Relaxed structures from a DFT study of an adlayer of atomic Al on Al-terminated RuAl(100)

They can include metastable forms and reference structures, such as a clean host or a free molecule. Learned potentials proposed many of the starting structures, and made any amorphous part.

A slab (Al48Ru36), relaxed in rev-vdW-DF2 with the first 48 atoms held:
84
Lattice="10.7907 0 0 -4.1503 9.9606 0 0 0 25" pbc="T T F"
Al 0 0 6
Al 4.15 0.83 6
Al 8.3 1.66 6
Al 1.66 2.49 6
Al 5.81 3.32 6
Al -0.83 4.15 6
Al 3.32 4.98 6
Al 7.471 5.81 6
Al 0.83 6.64 6
Al 4.98 7.471 6
Al -1.66 8.3 6
Al 2.49 9.131 6
Ru 2.075 0.415 7.496
Ru 6.225 1.245 7.496
Ru -0.415 2.075 7.496
Ru 3.735 2.905 7.496
Ru 7.886 3.735 7.496
Ru 1.245 4.565 7.496
Ru 5.395 5.395 7.496
Ru -1.245 6.225 7.496
Ru 2.905 7.056 7.496
Ru 7.055 7.886 7.496
Ru 0.415 8.716 7.496
Ru 4.565 9.546 7.496
Al 0 0 8.993
Al 4.15 0.83 8.993
Al 8.3 1.66 8.993
Al 1.66 2.49 8.993
Al 5.81 3.32 8.993
Al -0.83 4.15 8.993
Al 3.32 4.98 8.993
Al 7.471 5.81 8.993
Al 0.83 6.64 8.993
Al 4.98 7.471 8.993
Al -1.66 8.3 8.993
Al 2.49 9.131 8.993
Ru 2.075 0.415 10.489
Ru 6.225 1.245 10.489
Ru -0.415 2.075 10.489
Ru 3.735 2.905 10.489
Ru 7.886 3.735 10.489
Ru 1.245 4.565 10.489
Ru 5.395 5.395 10.489
Ru -1.245 6.225 10.489
Ru 2.905 7.056 10.489
Ru 7.055 7.886 10.489
Ru 0.415 8.716 10.489
Ru 4.565 9.546 10.489
Al 0 -0.001 11.968
Al 4.151 0.83 11.968
Al 8.3 1.66 11.968
Al 1.66 2.49 11.968
Al 5.81 3.32 11.968
Al -0.83 4.15 11.968
Al 3.32 4.98 11.968
Al 7.47 5.811 11.968
Al 0.83 6.64 11.968
Al 4.981 7.471 11.968
Al -1.661 8.3 11.968
Al 2.49 9.131 11.968
Ru 2.075 0.415 13.532
Ru 6.225 1.245 13.534
Ru -0.415 2.075 13.532
Ru 3.735 2.905 13.533
Ru 7.885 3.735 13.532
Ru 1.245 4.565 13.534
Ru 5.396 5.396 13.532
Ru -1.245 6.225 13.532
Ru 2.905 7.055 13.532
Ru 7.055 7.885 13.536
Ru 0.415 8.716 13.532
Ru 4.565 9.546 13.532
Al -0.001 0.001 14.793
Al 4.149 0.83 14.793
Al 8.301 1.66 14.793
Al 1.66 2.489 14.793
Al 5.811 3.321 14.793
Al -0.831 4.15 14.793
Al 3.321 4.981 14.793
Al 7.471 5.809 14.793
Al 0.83 6.641 14.793
Al 4.979 7.471 14.793
Al -1.659 8.3 14.792
Al 2.49 9.13 14.793
